Relaxed point defects in Rb3AlAs2 (Ibam)

Each is one defect in a periodic cell, named by the atoms that it adds and removes. Nearby atoms may have rearranged, and its site needn't be the most stable one. Unless it was free, the lattice is the bulk crystal's, which may come from another functional.

One Al vacancy (Al9As20Rb30, net moment 3 μB), relaxed in r2SCAN+rVV10:
59
Lattice="-4.0468 7.4106 10.0722 4.0468 7.4106 -10.0722 -12.1405 -22.2319 -3.3574" pbc="T T T"
Rb -8.126 -14.824 -11.752
Rb -4.047 -7.334 -11.751
Rb -2.458 -2.473 -10.2
As -6.678 -8.768 -10.14
Rb -8.149 -14.613 -8.332
Rb -6.336 -10.111 -6.86
As -9.468 -8.77 -6.83
As -6.706 -6.086 -6.823
As -10.745 -16.106 -6.737
Rb -10.428 -12.122 -6.661
Rb 1.719 4.792 -6.719
Rb -5.805 -2.7 -6.57
As -2.672 -1.359 -6.599
Al -8.094 -7.423 -5.201
Rb -3.991 -7.203 -5.098
Al -4.063 -0.024 -4.955
Rb 0 0.112 -5.036
Al 0 7.448 -5.036
As -6.599 -8.693 -3.61
As -9.603 -6.139 -3.634
Rb -10.393 -17.492 -3.415
As -10.748 -13.444 -3.37
Rb -1.719 4.792 -3.353
Rb -2.381 -2.696 -3.325
As -5.463 -1.358 -3.289
As -2.677 1.297 -3.299
Rb -9.682 -9.883 -3.23
Rb -6.511 -4.972 -3.195
Al -12.104 -14.827 -1.724
Al 0.029 7.439 -1.689
Al -4.083 -0.005 -1.634
Rb -9.677 -4.972 -0.162
Rb -10.429 -12.139 -0.005
As -2.714 -1.329 0.042
As -5.44 1.378 0.012
Rb -2.285 2.629 -0.032
As -1.333 6.082 -0.042
Rb -1.762 10.039 0.032
Rb -5.795 -2.671 0.057
As -9.589 -8.693 0.253
As -6.585 -6.139 0.277
Al -12.125 -14.845 1.597
Rb -8.089 -0.047 1.65
Al -4.076 0.029 1.689
Rb -3.982 7.153 1.737
Al -8.093 -7.423 1.844
Rb -13.846 -12.126 3.224
As -2.679 1.347 3.341
Rb -5.76 2.7 3.304
Rb -1.665 4.715 3.325
As -1.37 8.708 3.299
As -5.443 -1.285 3.379
As -9.481 -6.086 3.465
Rb -6.388 -4.715 3.491
Rb -12.145 -7.458 5.065
Rb -9.806 -4.728 6.72
As -5.415 1.347 6.731
Rb -4.112 7.153 8.335
Rb -8.062 -0.003 8.395
